Relaxed structures from a DFT study of these cases:
- tricarbonyl(trimethylenemethane)ruthenium adsorbed on a full inhibitor layer of trichloro(propyl)silane (bound by Si(nPr)Cl3 → SiC3H7Cl2* + Cl*; 1.7 per nm²) on bare TiN(100)
- the reaction Ru(tmm)(CO)3 → Ru(tmm)(CO)2* + CO* (Ru(tmm)(CO)3 = tricarbonyl(trimethylenemethane)ruthenium) at a full inhibitor layer of trichloro(propyl)silane (bound by Si(nPr)Cl3 → SiC3H7Cl2* + Cl*; 1.7 per nm²) on bare TiN(100)
- tricarbonyl(trimethylenemethane)ruthenium adsorbed on a full inhibitor layer of trichloro(propyl)silane (bound by Si(nPr)Cl3 → SiC3H7Cl2* + Cl*; 1.7 per nm²), less one molecule per cell, on bare TiN(100)
- the reaction Ru(tmm)(CO)3 → Ru(tmm)(CO)2* + CO* (Ru(tmm)(CO)3 = tricarbonyl(trimethylenemethane)ruthenium) at a full inhibitor layer of trichloro(propyl)silane (bound by Si(nPr)Cl3 → SiC3H7Cl2* + Cl*; 1.7 per nm²), less one molecule per cell, on bare TiN(100)

They can include metastable forms and reference structures, such as a clean host or a free molecule. Learned potentials proposed many of the starting structures, and made any amorphous part.

A slab (C6Cl6H14N80Si2Ti80), relaxed in r2SCAN+rVV10 with the first 80 atoms held:
188
Lattice="13.3585 0 0 0 13.3585 0 0 0 27.5" pbc="T T F"
N 0 0 6
N 6.679 0 6
Ti 4.676 0.668 6
Ti 11.355 0.668 6
N 2.672 1.336 6
N 9.351 1.336 6
Ti 0.668 2.004 6
Ti 7.347 2.004 6
N 5.343 2.672 6
N 12.023 2.672 6
Ti 3.34 3.34 6
Ti 10.019 3.34 6
N 1.336 4.008 6
N 8.015 4.008 6
Ti 6.011 4.676 6
Ti 12.691 4.676 6
N 4.008 5.343 6
N 10.687 5.343 6
Ti 2.004 6.011 6
Ti 8.683 6.011 6
N 0 6.679 6
N 6.679 6.679 6
Ti 4.676 7.347 6
Ti 11.355 7.347 6
N 2.672 8.015 6
N 9.351 8.015 6
Ti 0.668 8.683 6
Ti 7.347 8.683 6
N 5.343 9.351 6
N 12.023 9.351 6
Ti 3.34 10.019 6
Ti 10.019 10.019 6
N 1.336 10.687 6
N 8.015 10.687 6
Ti 6.011 11.355 6
Ti 12.691 11.355 6
N 4.008 12.023 6
N 10.687 12.023 6
Ti 2.004 12.691 6
Ti 8.683 12.691 6
Ti 0 0 8.112
Ti 6.679 0 8.112
N 4.676 0.668 8.112
N 11.355 0.668 8.112
Ti 2.672 1.336 8.112
Ti 9.351 1.336 8.112
N 0.668 2.004 8.112
N 7.347 2.004 8.112
Ti 5.343 2.672 8.112
Ti 12.023 2.672 8.112
N 3.34 3.34 8.112
N 10.019 3.34 8.112
Ti 1.336 4.008 8.112
Ti 8.015 4.008 8.112
N 6.011 4.676 8.112
N 12.691 4.676 8.112
Ti 4.008 5.343 8.112
Ti 10.687 5.343 8.112
N 2.004 6.011 8.112
N 8.683 6.011 8.112
Ti 0 6.679 8.112
Ti 6.679 6.679 8.112
N 4.676 7.347 8.112
N 11.355 7.347 8.112
Ti 2.672 8.015 8.112
Ti 9.351 8.015 8.112
N 0.668 8.683 8.112
N 7.347 8.683 8.112
Ti 5.343 9.351 8.112
Ti 12.023 9.351 8.112
N 3.34 10.019 8.112
N 10.019 10.019 8.112
Ti 1.336 10.687 8.112
Ti 8.015 10.687 8.112
N 6.011 11.355 8.112
N 12.691 11.355 8.112
Ti 4.008 12.023 8.112
Ti 10.687 12.023 8.112
N 2.004 12.691 8.112
N 8.683 12.691 8.112
N 6.678 0.004 10.248
Ti 4.651 0.692 10.221
Ti 11.344 0.656 10.234
Ti 0.694 1.999 10.225
Ti 7.349 2.017 10.241
N 5.346 2.67 10.228
N 12.025 2.668 10.244
Ti 3.351 3.324 10.236
Ti 10 3.328 10.234
N 1.337 4.009 10.247
Ti 6.002 4.654 10.229
Ti 12.684 4.678 10.22
N 10.685 5.345 10.243
Ti 2.018 6.006 10.234
Ti 8.679 5.992 10.228
N 0.002 6.676 10.242
N 6.682 6.679 10.241
Ti 4.679 7.338 10.226
Ti 11.36 7.373 10.218
N 2.669 8.014 10.243
N 9.35 8.017 10.246
Ti 0.649 8.684 10.217
Ti 7.353 8.703 10.229
N 5.345 9.35 10.24
Ti 3.341 10.014 10.222
Ti 10.037 10.035 10.236
N 1.334 10.69 10.244
Ti 12.67 11.336 10.228
Ti 6.019 11.353 10.226
N 4.008 12.026 10.242
N 10.69 12.024 10.226
Ti 2.006 12.709 10.22
Ti 8.707 12.682 10.228
N 2.671 1.337 10.269
N 9.348 1.332 10.251
N 8.01 4.006 10.253
N 4.009 5.337 10.253
N 12.022 9.352 10.27
N 8.023 10.691 10.254
N 13.356 13.354 10.25
Ti 12.015 2.672 12.233
Ti 1.337 4.005 12.244
Ti 10.683 5.339 12.234
Ti 0 6.681 12.239
Ti 6.686 6.688 12.234
Ti 2.676 8.014 12.234
Ti 9.355 8.02 12.24
Ti 5.343 9.352 12.236
Ti 1.328 10.678 12.235
Ti 4.002 12.027 12.236
Ti 6.678 13.355 12.235
Ti 0.012 0.005 12.252
N 4.683 0.655 12.342
N 11.371 0.676 12.343
Ti 9.342 1.345 12.319
N 0.652 2.01 12.343
N 7.346 1.992 12.347
Ti 5.343 2.647 12.331
N 3.328 3.345 12.32
Ti 8.016 4.016 12.325
N 6.015 4.695 12.284
Ti 4.008 5.36 12.316
N 11.35 7.329 12.329
N 0.685 8.676 12.331
N 10.019 10.008 12.327
Ti 7.999 10.687 12.316
Ti 10.709 12.014 12.328
N 1.999 12.675 12.34
N 8.666 12.695 12.287
N 10.026 3.344 12.381
N 12.689 4.676 12.378
N 1.999 6.014 12.382
N 8.688 6.023 12.364
N 4.68 7.357 12.366
N 7.347 8.682 12.381
N 3.338 10.018 12.379
N 6.001 11.359 12.369
N 12.704 11.358 12.35
Ti 2.665 1.335 12.459
Ti 12.028 9.339 12.465
Cl 2.656 1.349 14.809
Cl 12.07 9.212 14.81
Si 10.047 12.231 14.841
H 12.603 0.165 14.908
Cl 9.313 0.964 14.933
Si 5.524 3.337 14.85
Cl 7.598 4.142 14.948
Cl 4.332 5.192 14.955
Cl 8.184 11.059 14.974
H 13.255 11.987 15.512
C 12.973 13.002 15.805
H 5.553 0.638 15.851
H 0.508 0.174 16.127
H 7.003 1.289 16.59
C 5.331 2.658 16.586
C 10.708 12.068 16.59
C 5.915 1.245 16.691
H 11.012 11.021 16.683
H 4.254 2.632 16.783
C 11.896 12.995 16.889
H 11.533 0.657 17.041
H 5.786 3.33 17.32
H 9.894 12.234 17.303
H 12.349 12.686 17.835
C 5.543 0.557 17.998
H 4.458 0.458 18.084
H 5.98 12.917 18.06
H 5.895 1.134 18.856
